Relaxed structures from a DFT study of these cases:
- an O vacancy with added S near the interface of amorphous HfO2 on amorphous InGa3Zn2O8
- an O vacancy near the interface of amorphous HfO2 on amorphous InGa3Zn2O8

They can include metastable forms and reference structures, such as a clean host or a free molecule. Learned potentials proposed many of the starting structures, and made any amorphous part.

A periodic cell (Ga30Hf40In10O159SZn20), relaxed in r2SCAN:
260
Lattice="11 0 0 0 11 0 0 0 25.96" pbc="T T T"
O 6.31 8.35 0.023
Ga 0.878 4.775 0.261
O 0.625 1.3 0.355
Ga 1.835 9.325 0.57
O 4.284 10.983 0.672
O 4.53 5.716 0.771
O 0.525 8.056 0.847
O 3.478 8.445 0.923
Zn 4.789 1.878 1.006
O 10.31 5.803 0.968
In 9.686 2.461 1.067
O 7.716 9.934 1.339
Zn 7.3 0.837 1.73
O 1.869 5.527 1.699
O 7.2 5.869 1.726
Zn 7.099 7.971 1.806
In 9.816 9.807 1.802
O 1.085 10.381 1.928
Ga 1.417 1.333 2.08
Zn 5.72 4.586 2.091
Ga 4.527 9.791 2.108
O 3.176 2.052 2.169
O 6.234 2.647 2.167
O 0.615 3.104 2.293
Ga 0.543 6.79 2.285
O 9.052 7.769 2.348
O 9.362 0.871 2.425
In 3.501 6.79 2.482
O 8.924 3.753 2.579
Ga 8.902 5.647 2.574
Zn 2.685 3.86 2.714
O 5.27 8.108 2.869
O 5.794 0.086 2.97
O 1.742 7.889 3.162
O 4.267 4.931 3.41
O 3.381 10.206 3.499
O 10.607 5.842 3.576
Zn 4.081 1.054 3.717
Zn 7.55 2.926 3.652
Ga 1.529 9.715 3.705
Ga 0.173 4.102 3.816
O 10.323 9.693 3.942
O 1.189 0.86 4.006
O 8.188 6.101 4.34
In 10.096 0.847 4.445
In 9.084 8.01 4.492
Ga 6.777 10.728 4.471
O 1.895 4.302 4.559
Ga 5.502 7.935 4.723
O 7.133 8.969 4.703
O 8.024 1.101 4.852
O 3.533 6.97 4.857
O 10.285 3.02 4.998
O 3.714 2.144 5.205
O 6.688 3.625 5.194
Ga 3.453 5.117 5.161
O 1.628 9.404 5.546
Ga 7.264 5.276 5.666
O 5.938 6.534 5.792
O 5.856 0.429 5.906
In 1.879 1.526 5.919
Ga 2.815 8.155 6.043
Zn 5.052 3.064 6.2
O 4.61 8.832 6.305
O 9.743 8.06 6.448
O 10.851 0.429 6.465
Ga 7.429 1.387 6.672
Ga 10.375 3.608 6.741
Zn 0.067 9.421 6.679
O 4.013 4.647 6.854
Ga 4.708 10.557 7.01
O 10.513 5.37 7.163
O 3.005 0.213 7.265
O 0.984 2.839 7.283
O 8.999 2.517 7.429
O 7.942 5.364 7.406
Zn 5.712 7.4 7.457
O 6.288 2.496 7.619
Ga 9.08 6.838 7.645
O 2.075 7.584 7.617
O 8.256 10.954 7.636
Ga 9.88 0.861 7.984
Zn 1.041 5.961 7.966
O 7.428 7.942 8.243
O 0.503 9.837 8.625
O 5.668 10.643 8.576
Ga 4.176 4.785 8.815
Ga 7.34 9.739 8.804
Ga 2.219 10.564 8.801
In 7.685 3.675 8.877
O 4.551 6.833 8.899
Zn 1.751 2.771 8.966
Zn 5.379 1.642 9.098
O 3.764 2.967 9.111
O 10.172 7.179 9.225
Ga 2.872 7.568 9.348
O 2.324 5.605 9.366
O 5.985 4.774 9.489
O 3.441 9.381 9.51
O 10.167 1.187 9.719
O 2.048 0.974 9.915
Ga 10.966 8.737 9.998
O 7.36 1.898 10.082
O 9.197 4.264 10.203
In 6.258 6.722 10.225
O 8.671 9.952 10.253
O 6.281 8.984 10.459
Ga 9.578 5.999 10.604
O 1.503 7.846 10.656
Ga 4.752 10.067 10.701
O 4.783 0.951 10.842
O 1.281 3.382 10.756
Ga 8.649 0.809 10.881
Zn 0.557 0.58 11.06
O 8.164 7.032 11.092
In 3.228 2.39 11.248
Ga 1.881 5.204 11.233
O 3.638 4.55 11.321
Ga 7.861 8.845 11.52
O 0.009 5.554 11.652
O 10.978 9.547 11.738
Zn 6.21 1.96 11.766
In 10.386 3.322 11.841
O 5.243 6.805 12.014
O 9.93 1.284 12.225
O 7.344 0.488 12.394
O 4.327 9.608 12.409
Ga 4.867 5.105 12.534
Ga 1.041 8.071 12.582
O 1.62 0.667 12.778
S 6.642 3.808 12.894
O 2.019 6.395 12.852
O 3.799 2.497 13.24
Zn 5.569 8.333 13.205
O 7.486 8.789 13.251
Zn 10.649 10.774 13.343
O 0.997 3.598 13.41
O 9.464 4.29 13.525
Zn 2.991 10.342 13.496
O 10.517 7.481 13.566
Hf 0.104 5.482 13.866
O 2.049 8.648 14.139
Hf 2.104 2.096 14.21
O 4.203 5.264 14.267
Hf 7.308 0.615 14.367
Zn 8.999 8.356 14.424
Hf 3.095 6.899 14.694
O 8.942 10.54 14.786
O 4.883 7.872 14.951
O 0.355 10.449 15.078
O 3.113 0.307 15.163
O 5.74 1.771 15.176
O 8.614 2.046 15.228
Hf 5.043 3.661 15.223
O 1.567 5.662 15.304
O 6.115 10.303 15.343
Hf 8.571 4.117 15.404
O 6.786 4.945 15.648
O 9.995 5.555 15.637
O 3.122 3.095 15.739
O 0.769 1.852 15.832
O 8.043 7.896 16.046
Hf 10.068 0.79 16.088
Hf 1.226 9.2 16.324
Hf 4.675 0.402 16.403
Hf 6.153 8.54 16.427
O 2.629 7.62 16.602
O 10.844 7.804 16.792
Hf 0.527 5.85 17.033
O 0.032 3.816 17.148
O 5.245 3.829 17.239
Hf 1.852 2.854 17.329
O 8.387 4.125 17.494
O 4.719 9.618 17.507
O 10.229 10.205 17.483
O 5.433 7.031 17.613
O 6.051 1.048 17.786
Hf 6.721 5.369 17.813
Hf 9.037 8.343 17.818
O 3.507 1.604 17.92
O 9.498 1.624 17.88
O 2.152 9.991 17.852
O 2.15 4.794 18.021
O 7.359 9.489 18.045
Hf 3.595 7.977 18.423
O 8.161 6.681 18.633
O 1.03 1.527 18.699
Hf 9.92 3.479 18.797
Hf 5.258 2.655 18.906
O 10.69 5.655 18.912
O 1.642 7.489 19.105
Hf 10.21 0.292 19.246
Hf 2.701 0.31 19.399
Hf 6.583 10.92 19.403
O 6.085 4.568 19.532
O 10.051 8.3 19.606
O 3.803 6.321 19.665
O 6.982 1.985 19.905
Hf 1.737 5.547 19.92
O 3.493 9.336 20.03
O 4.678 0.835 20.077
O 0.716 3.792 20.237
O 8.76 4.4 20.162
O 0.84 10.564 20.238
O 8.488 10.692 20.179
Hf 9.397 6.342 20.423
O 9.873 1.959 20.45
O 4.11 3.332 20.467
Hf 0.836 8.598 20.628
O 6.218 9.704 21.052
O 2.349 1.478 21.163
Hf 4.694 5.221 21.185
O 0.333 6.631 21.334
O 8.046 7.579 21.337
Hf 7.596 3.223 21.352
Hf 0.558 2.257 21.496
O 2.622 5.481 21.752
Hf 4.403 8.959 21.876
Hf 8.165 9.519 21.878
Hf 4.181 1.925 22.046
O 6.574 4.822 22.048
O 5.289 7.094 22.024
O 10.288 9.34 22.018
O 2.312 8.315 22.108
O 9.063 5.529 22.405
O 6.192 2.082 22.543
O 4.199 10.876 22.542
O 4.207 3.907 22.934
Hf 7.225 6.582 22.95
O 8.668 2.75 23
O 0.446 3.433 23.107
Hf 1.651 6.657 23.103
O 0.427 0.879 23.236
O 7.257 8.606 23.546
O 8.705 10.693 23.526
Hf 10.711 10.097 23.802
Hf 9.639 4.34 23.908
O 3.166 1.651 24.039
O 0.391 8.139 24.008
O 4.287 8.853 24.035
Hf 7.09 2.14 24.427
O 3.135 6.301 24.42
O 0.331 5.721 24.53
O 5.822 5.904 24.509
Hf 1.259 2.149 24.643
Hf 3.923 10.794 24.57
O 6.071 0.242 24.686
O 8.554 6.422 24.691
Hf 4.144 4.432 24.807
O 1.913 10.232 24.951
O 8.057 3.836 25.159
Hf 7.514 9.917 25.171
O 5.428 2.957 25.418
Hf 10.225 7.288 25.408
Hf 4.664 7.406 25.385
O 10.686 3.457 25.525
O 2.336 3.776 25.5
O 9.622 9.35 25.529
Zn 7.24 5.429 25.84
O 8.195 1.205 25.895

A periodic cell (Ga30Hf40In10O159SZn20, charge +4, net moment 2 μB), relaxed in r2SCAN:
260
Lattice="11 0 0 0 11 0 0 0 25.96" pbc="T T T"
Ga 0.878 4.856 0.218
O 0.611 1.316 0.413
Ga 1.847 9.316 0.564
O 4.54 5.723 0.699
O 0.657 7.931 0.748
O 4.358 10.969 0.687
O 3.51 8.447 0.928
Zn 4.779 1.89 0.982
O 10.261 5.814 0.955
In 9.726 2.43 1.125
O 7.659 9.942 1.337
O 1.843 5.502 1.717
O 7.235 5.861 1.66
Zn 7.277 0.839 1.755
Zn 7.117 7.952 1.804
In 9.764 9.831 1.862
O 1.008 10.311 1.925
Zn 5.766 4.56 1.996
Ga 1.412 1.279 2.13
Ga 4.561 9.76 2.132
O 3.166 2.014 2.167
O 6.213 2.601 2.173
Ga 0.504 6.774 2.287
O 9.103 7.799 2.33
O 0.627 3.044 2.426
In 3.49 6.769 2.439
O 9.33 0.846 2.498
Ga 8.903 5.556 2.541
O 8.873 3.684 2.596
Zn 2.635 3.835 2.674
O 5.306 8.056 2.859
O 5.811 0.038 3.061
O 1.704 7.842 3.198
O 4.297 4.845 3.305
O 3.354 10.182 3.459
O 10.575 5.785 3.579
Zn 4.114 1.03 3.667
Zn 7.492 2.894 3.674
Ga 1.52 9.665 3.704
Ga 0.23 4.086 3.929
O 1.182 0.742 4.029
O 10.315 9.643 4.058
O 8.111 6.057 4.275
In 10.093 0.812 4.499
In 9.085 7.918 4.482
O 1.947 4.384 4.642
Ga 6.769 10.612 4.55
Ga 5.545 7.769 4.716
O 3.623 6.906 4.759
O 7.135 8.842 4.769
O 8.044 0.948 4.995
O 10.302 2.952 5.05
Ga 3.647 5.035 5.063
O 3.744 2.005 5.239
O 6.659 3.561 5.237
O 1.704 9.378 5.582
Ga 7.339 5.192 5.674
O 5.885 6.314 5.82
In 1.973 1.185 5.936
Ga 2.813 8.019 5.979
O 5.917 0.228 6.076
Zn 5.127 2.804 6.221
O 4.603 8.672 6.332
O 9.827 7.827 6.427
O 10.89 0.323 6.539
Zn 0.028 9.306 6.544
Ga 7.525 1.109 6.815
Ga 10.512 3.311 6.824
O 3.819 4.532 6.896
Ga 4.751 10.337 7.139
O 1.227 2.671 7.247
O 10.944 5.042 7.249
Zn 1.853 5.131 7.309
O 8.279 5.131 7.298
O 3.067 0.042 7.396
Zn 5.515 7.231 7.449
Ga 9.674 6.38 7.513
O 2.134 7.179 7.461
O 9.178 2.249 7.603
O 6.371 2.302 7.671
O 8.354 10.713 7.834
Ga 10.032 0.556 8.186
O 7.161 7.658 8.376
O 0.387 9.759 8.61
O 5.726 10.351 8.719
In 7.796 3.523 8.775
Ga 4.308 4.584 8.832
Ga 7.383 9.398 8.828
Ga 2.196 10.243 8.82
Zn 1.98 2.326 8.904
O 4.508 6.588 9.003
O 3.921 2.76 9.229
O 10.049 7.049 9.247
Zn 5.628 1.388 9.29
O 2.426 5.279 9.34
Ga 2.711 7.259 9.258
O 3.445 9.047 9.436
O 6.115 4.62 9.472
O 2.129 0.625 9.983
O 10.171 0.942 10.029
O 7.481 1.676 10.025
Ga 10.747 8.693 10.01
In 6.337 6.638 10.127
O 8.844 9.461 10.217
O 9.161 4.122 10.256
O 1.201 2.916 10.624
Ga 9.666 5.855 10.586
O 1.356 7.777 10.567
O 6.37 8.803 10.738
Ga 4.74 9.803 10.658
Ga 8.554 0.416 10.761
Ga 1.808 4.61 10.941
O 4.951 0.62 10.963
In 3.415 1.958 11.243
Zn 0.745 0.437 11.294
O 8.179 6.697 11.323
O 0.187 5.32 11.525
O 3.5 4.091 11.626
In 10.316 3.07 11.691
S 6.504 3.063 11.841
Ga 7.933 8.779 11.794
O 0.106 9.618 11.843
O 5.452 6.414 12.129
O 4.167 9.224 12.338
O 8.1 10.682 12.424
Ga 1.174 8.076 12.469
O 7.437 2.233 12.693
Ga 3.984 5.468 12.671
O 2.545 0.866 12.797
O 10.747 1.361 12.791
O 2.354 6.446 12.891
Zn 7.275 6.037 12.974
O 10.591 7.345 13.207
Zn 5.493 8.194 13.23
O 1.256 3.659 13.328
O 9.589 4.153 13.426
O 7.527 8.05 13.449
Zn 10.218 10.523 13.438
Zn 3.217 10.201 13.643
Hf 0.219 5.418 13.669
Hf 1.513 1.915 14.181
O 6.924 4.672 14.197
O 1.912 8.636 14.173
Hf 7.379 0.735 14.268
O 4.128 5.253 14.504
Zn 9.122 7.719 14.68
O 5.749 2.024 14.923
Hf 3.011 7.045 14.94
O 0.536 0.048 14.981
O 4.86 7.933 15.036
O 8.923 10.647 14.971
O 9.771 5.89 15.192
O 6.059 10.52 15.181
O 8.537 2.144 15.267
Hf 8.605 4.182 15.285
O 1.404 5.744 15.346
O 3.163 2.35 15.358
Hf 5.324 3.925 15.428
O 3.113 10.57 15.533
O 0.56 2.443 15.963
Hf 4.592 0.758 16.249
Hf 10.036 1.041 16.175
O 7.855 7.762 16.278
Hf 1.344 9.589 16.291
O 10.732 7.98 16.55
Hf 6.127 8.879 16.455
O 6.955 4.545 16.634
O 2.569 7.869 16.699
Hf 0.078 5.935 16.879
O 9.833 4.288 17.03
Hf 2.224 2.981 17.157
O 4.365 3.86 17.181
O 10.43 10.419 17.367
O 6.029 1.324 17.64
O 5.399 7.38 17.719
O 4.845 9.931 17.668
Hf 9.135 8.638 17.765
O 3.519 1.59 17.888
O 1.603 4.753 17.889
O 7.517 9.85 17.874
O 9.515 1.73 17.998
Hf 6.778 5.99 18.025
O 2.129 10.118 17.996
Hf 3.511 8.285 18.501
O 1.138 2.022 18.616
O 8.335 6.975 18.779
Hf 5.259 2.877 18.856
Hf 10.348 3.474 18.897
O 10.726 5.931 18.896
O 1.599 7.764 19.204
Hf 6.504 0.122 19.322
Hf 10.089 0.258 19.345
O 5.923 4.877 19.331
Hf 2.712 0.521 19.457
O 3.662 6.425 19.526
O 10.086 9.005 19.497
O 6.951 2.218 19.848
O 8.772 4.386 19.805
Hf 1.67 5.79 19.856
O 4.707 1.019 20.038
O 3.402 9.573 20.139
O 0.837 10.912 20.309
O 8.336 10.929 20.264
O 4.133 3.458 20.42
O 0.638 4.024 20.435
O 9.957 2.028 20.489
Hf 9.443 6.26 20.48
Hf 0.866 8.884 20.711
O 6.189 9.745 20.917
Hf 4.608 5.35 21.133
O 2.423 1.672 21.202
O 0.276 6.861 21.3
Hf 7.747 3.319 21.366
O 8.227 7.607 21.392
Hf 0.601 2.296 21.608
O 2.57 5.651 21.689
O 6.556 4.905 21.838
O 5.28 7.183 21.936
Hf 4.434 9.102 21.915
Hf 8.124 9.587 21.862
O 10.28 9.53 22.005
Hf 4.263 2.071 22.076
O 9.006 5.238 22.222
O 2.311 8.468 22.162
O 6.28 2.217 22.515
O 4.282 0.014 22.56
O 4.206 4.036 22.887
Hf 7.167 6.61 22.878
O 8.744 2.719 23.044
Hf 1.649 6.776 23.112
O 0.505 3.469 23.199
O 0.457 0.93 23.276
O 7.156 8.658 23.461
O 8.666 10.706 23.55
Hf 10.672 10.174 23.845
Hf 9.653 4.354 23.954
O 0.323 8.215 23.977
O 4.311 8.94 24.04
O 3.206 1.747 24.071
Hf 7.144 2.163 24.441
O 5.827 5.947 24.425
O 3.137 6.372 24.386
O 0.327 5.782 24.507
O 8.611 6.402 24.499
Hf 3.943 10.878 24.599
O 6.09 0.294 24.689
Hf 1.29 2.185 24.717
Hf 4.149 4.467 24.811
O 1.943 10.299 24.988
O 8.046 3.884 25.143
Hf 7.485 9.927 25.176
O 5.436 3 25.409
Hf 10.202 7.34 25.408
Hf 4.671 7.452 25.361
O 2.344 3.836 25.517
O 10.693 3.486 25.575
O 9.602 9.366 25.569
Zn 7.256 5.519 25.756
O 8.226 1.235 25.926
O 6.384 8.283 25.935

A periodic cell (Ga30Hf40In10O159SZn20, charge +2), relaxed in r2SCAN:
260
Lattice="11 0 0 0 11 0 0 0 25.96" pbc="T T T"
Ga 0.884 4.864 0.209
O 0.626 1.323 0.416
Ga 1.851 9.318 0.564
O 4.546 5.728 0.693
O 0.661 7.932 0.744
O 4.35 10.969 0.682
O 3.512 8.444 0.923
Zn 4.783 1.887 0.993
O 10.267 5.815 0.955
In 9.741 2.437 1.141
O 7.665 9.946 1.336
Zn 7.289 0.847 1.746
O 1.846 5.499 1.709
O 7.237 5.857 1.666
Zn 7.12 7.952 1.813
In 9.764 9.829 1.868
O 1.01 10.311 1.921
Zn 5.78 4.55 2.006
Ga 1.414 1.274 2.143
Ga 4.562 9.757 2.125
O 3.168 2.009 2.172
O 6.232 2.594 2.164
Ga 0.503 6.765 2.285
O 9.102 7.79 2.335
O 0.622 3.037 2.434
In 3.492 6.764 2.437
O 9.34 0.847 2.502
O 8.87 3.682 2.611
Ga 8.898 5.554 2.564
Zn 2.633 3.829 2.678
O 5.309 8.054 2.854
O 5.805 0.036 3.036
O 1.7 7.841 3.184
O 4.304 4.836 3.288
O 3.349 10.168 3.448
O 10.58 5.773 3.58
Zn 4.097 1.008 3.689
Zn 7.501 2.866 3.697
Ga 1.508 9.663 3.709
Ga 0.233 4.075 3.95
O 1.189 0.732 4.037
O 10.312 9.64 4.032
O 8.114 6.057 4.288
In 10.1 0.796 4.523
In 9.1 7.914 4.501
Ga 6.777 10.612 4.52
O 1.961 4.382 4.613
O 3.616 6.891 4.733
Ga 5.55 7.77 4.715
O 7.146 8.843 4.738
O 8.038 0.962 4.974
O 10.333 2.929 5.072
Ga 3.667 5.025 5.054
O 3.716 2.001 5.24
O 6.614 3.578 5.206
O 1.691 9.355 5.57
Ga 7.336 5.18 5.692
O 5.877 6.307 5.806
O 5.891 0.232 6.011
In 1.956 1.185 5.978
Ga 2.808 8.002 5.963
Zn 5.113 2.787 6.228
O 4.6 8.657 6.29
O 9.844 7.815 6.436
O 10.906 0.306 6.546
Zn 0.069 9.275 6.63
Ga 7.51 1.071 6.818
Ga 10.513 3.298 6.861
O 3.815 4.512 6.869
Ga 4.756 10.323 7.101
O 10.947 5.043 7.197
O 1.233 2.659 7.309
Zn 1.849 5.1 7.292
O 8.303 5.084 7.279
O 3.071 0.009 7.394
O 2.118 7.169 7.433
Ga 9.661 6.359 7.523
Zn 5.49 7.207 7.45
O 9.168 2.232 7.593
O 6.347 2.261 7.645
O 8.394 10.642 7.729
Ga 10.007 0.558 8.183
O 7.165 7.629 8.329
O 0.445 9.725 8.618
O 5.779 10.303 8.615
In 7.746 3.458 8.833
Ga 4.296 4.57 8.812
Ga 7.412 9.37 8.785
Ga 2.234 10.267 8.88
Zn 2.025 2.292 8.989
O 4.455 6.588 8.991
Ga 2.667 7.241 9.245
Zn 5.676 1.277 9.298
O 3.946 2.758 9.265
O 6.116 4.696 9.273
O 2.378 5.248 9.276
O 10.034 7.029 9.253
O 3.448 9.015 9.45
O 7.53 1.548 9.862
O 10.188 0.843 10.014
Ga 10.748 8.701 10.028
O 2.239 0.638 10.051
In 6.315 6.638 10.091
O 8.84 9.39 10.199
O 9.111 4.117 10.266
O 0.962 2.908 10.533
Ga 9.616 5.853 10.601
O 1.344 7.752 10.566
O 6.357 8.756 10.705
Ga 4.697 9.674 10.736
Ga 8.55 0.424 10.778
Ga 1.677 4.541 10.829
O 5.013 0.446 10.929
Zn 0.792 0.536 11.279
In 3.782 2.019 11.381
O 8.09 6.579 11.365
O 0.15 5.334 11.526
O 3.327 4.123 11.584
In 10.204 3.078 11.748
Ga 7.903 8.777 11.793
O 0.169 9.658 11.828
S 6.136 3.148 12.093
O 5.377 6.34 12.076
O 4.156 9.093 12.412
O 8.207 10.658 12.416
Zn 7.098 5.265 12.55
Ga 1.159 8.104 12.48
Ga 3.877 5.45 12.647
O 7.274 2.115 12.673
O 2.68 0.94 12.829
O 10.777 1.372 12.802
O 2.297 6.49 12.938
O 10.557 7.362 13.163
Zn 5.548 8.001 13.248
O 1.204 3.678 13.355
O 9.526 4.224 13.434
Zn 10.168 10.525 13.388
O 7.479 8.21 13.458
Zn 3.265 10.209 13.65
Hf 0.222 5.457 13.662
Hf 1.514 1.922 14.156
O 1.882 8.669 14.216
Hf 7.366 0.837 14.252
O 6.98 4.946 14.416
O 4.095 5.279 14.483
Zn 8.902 7.55 14.536
Hf 3.016 7.077 14.939
O 0.569 0.085 14.997
O 5.772 2.081 15.006
O 8.948 10.739 14.953
O 4.866 7.942 15.07
O 9.813 5.943 15.222
O 6.049 10.581 15.208
O 8.551 2.215 15.289
O 3.155 2.334 15.37
Hf 5.371 4 15.391
Hf 8.622 4.24 15.352
O 1.421 5.761 15.359
O 3.159 10.561 15.55
O 0.569 2.487 15.961
Hf 4.597 0.81 16.237
Hf 10.045 1.07 16.152
O 7.837 7.754 16.306
Hf 1.353 9.612 16.276
Hf 6.132 8.922 16.439
O 10.8 8.009 16.637
O 2.59 7.884 16.718
O 6.97 4.484 16.754
Hf 0.121 5.987 16.89
Hf 2.238 3.014 17.135
O 4.376 3.899 17.148
O 9.857 4.348 17.067
O 10.425 10.451 17.368
O 6.034 1.349 17.658
O 5.403 7.416 17.732
Hf 9.152 8.655 17.741
O 4.882 9.953 17.732
O 3.533 1.639 17.899
O 1.634 4.781 17.91
O 7.543 9.882 17.868
O 9.53 1.765 17.999
Hf 6.791 6.03 18.021
O 2.142 10.143 17.999
Hf 3.53 8.314 18.494
O 1.156 2.056 18.622
Hf 5.28 2.928 18.82
O 8.363 6.991 18.785
Hf 10.377 3.496 18.894
O 10.753 5.937 18.923
O 1.61 7.777 19.212
Hf 6.483 0.127 19.296
Hf 10.069 0.278 19.333
O 5.925 4.934 19.349
Hf 2.708 0.554 19.441
O 3.675 6.459 19.547
O 10.088 9.028 19.497
O 8.796 4.402 19.827
O 6.948 2.248 19.851
Hf 1.688 5.805 19.862
O 4.705 1.033 20.044
O 3.373 9.596 20.159
O 0.823 10.949 20.305
O 8.319 10.949 20.267
O 4.153 3.476 20.407
O 9.951 2.046 20.495
O 0.659 4.032 20.456
Hf 9.459 6.277 20.478
Hf 0.882 8.915 20.691
O 6.183 9.741 20.914
Hf 4.628 5.366 21.124
O 2.43 1.683 21.212
O 0.29 6.884 21.31
Hf 7.764 3.321 21.354
O 8.228 7.621 21.392
Hf 0.603 2.299 21.602
O 2.585 5.662 21.698
O 6.575 4.909 21.844
Hf 8.122 9.6 21.849
O 5.292 7.192 21.948
Hf 4.432 9.113 21.909
Hf 4.282 2.077 22.048
O 10.281 9.543 22.003
O 9.023 5.27 22.242
O 2.308 8.486 22.175
O 6.294 2.215 22.521
O 4.295 0.022 22.561
O 4.22 4.034 22.881
Hf 7.181 6.616 22.877
O 8.755 2.725 23.045
Hf 1.65 6.792 23.102
O 0.504 3.467 23.204
O 0.461 0.931 23.279
O 7.167 8.666 23.465
O 8.665 10.716 23.548
Hf 10.668 10.178 23.839
Hf 9.659 4.356 23.953
O 0.317 8.221 23.978
O 4.318 8.946 24.04
O 3.209 1.75 24.075
Hf 7.151 2.169 24.441
O 5.831 5.949 24.424
O 3.138 6.377 24.385
O 0.329 5.788 24.504
O 8.606 6.416 24.515
Hf 3.945 10.886 24.596
O 6.096 0.299 24.7
Hf 1.296 2.187 24.716
Hf 4.155 4.469 24.801
O 1.949 10.298 24.986
O 8.045 3.894 25.137
Hf 7.488 9.926 25.173
O 5.439 3.002 25.412
Hf 10.203 7.345 25.411
Hf 4.673 7.452 25.355
O 2.349 3.842 25.508
O 10.696 3.49 25.581
O 9.602 9.371 25.57
Zn 7.254 5.525 25.761
O 8.242 1.246 25.924
O 6.387 8.284 25.94
